Relaxed point defects in Sc3GeN2 (P63/mmc)

Each is one defect in a periodic cell, named by the atoms that it adds and removes. Nearby atoms may have rearranged, and its site needn't be the most stable one. Unless it was free, the lattice is the bulk crystal's, which may come from another functional.

One interstitial Be atom (BeGe14N28Sc42), relaxed in r2SCAN with the lattice free:
85
Lattice="6.4509 5.5867 0 1.6127 -8.38 0 0 0 -18.6963" pbc="T T T"
N 1.613 -4.662 -17.381
N 4.825 -4.668 -17.385
N 3.232 -1.858 -17.385
N 6.461 -1.883 -17.385
N 1.614 0.921 -17.389
N 4.842 0.92 -17.381
N 6.449 3.713 -17.381
Sc 6.426 -3.759 -16.256
Sc 3.218 -3.699 -16.256
Sc 4.874 -0.951 -16.256
Sc 1.637 -6.546 -16.172
Sc 1.618 -0.911 -16.172
Sc 3.199 1.841 -16.172
Sc 6.452 1.853 -16.234
Ge 3.137 -5.278 -14.022
Ge 1.567 -2.799 -14.022
Ge 4.839 -2.803 -14.022
Ge 3.546 -0.092 -14.022
Ge 6.479 0.029 -14.022
Be 1.614 0.921 -14.022
Ge 4.859 2.741 -14.022
Ge 6.221 5.341 -14.022
Sc 1.637 -6.546 -11.873
Sc 1.618 -0.911 -11.873
Sc 3.199 1.841 -11.873
Sc 6.426 -3.759 -11.789
Sc 3.218 -3.699 -11.789
Sc 4.874 -0.951 -11.789
Sc 6.452 1.853 -11.811
N 1.613 -4.662 -10.663
N 4.825 -4.668 -10.66
N 3.232 -1.858 -10.66
N 6.461 -1.883 -10.66
N 1.614 0.921 -10.655
N 4.842 0.92 -10.663
N 6.449 3.713 -10.663
Sc 3.223 -5.602 -9.346
Sc 1.607 -2.791 -9.337
Sc 4.839 -2.803 -9.315
Sc 0.008 -0.01 -9.346
Sc 3.223 -0.004 -9.346
Sc 6.466 -0.01 -9.337
Sc 4.832 2.772 -9.337
N 1.614 -6.527 -8.008
N 3.227 -3.731 -8.002
N 6.449 -3.736 -8.002
N 1.613 -0.941 -8.008
N 4.842 -0.943 -8.002
N 3.227 1.852 -8.008
N 6.452 1.853 -8.004
Sc 1.615 -4.664 -6.847
Sc 4.837 -4.668 -6.842
Sc 3.225 -1.869 -6.842
Sc 6.455 -1.872 -6.842
Sc 1.614 0.921 -6.848
Sc 4.84 0.919 -6.847
Sc 6.45 3.715 -6.847
Ge 3.222 -5.607 -4.674
Ge 1.613 -2.802 -4.674
Ge 4.839 -2.803 -4.674
Ge 0.012 -0.008 -4.674
Ge 3.219 -0.001 -4.674
Ge 6.454 -0.01 -4.674
Ge 4.838 2.782 -4.674
Sc 1.615 -4.664 -2.502
Sc 4.837 -4.668 -2.506
Sc 3.225 -1.869 -2.506
Sc 6.455 -1.872 -2.506
Sc 1.614 0.921 -2.501
Sc 4.84 0.919 -2.502
Sc 6.45 3.715 -2.502
N 1.614 -6.527 -1.34
N 3.227 -3.731 -1.346
N 6.449 -3.736 -1.346
N 1.613 -0.941 -1.34
N 4.842 -0.943 -1.346
N 3.227 1.852 -1.34
N 6.452 1.853 -1.345
Sc 3.223 -5.602 -0.002
Sc 1.607 -2.791 -0.011
Sc 4.839 -2.803 -0.033
Sc 0.008 -0.01 -0.002
Sc 3.223 -0.004 -0.002
Sc 6.466 -0.01 -0.011
Sc 4.832 2.772 -0.011
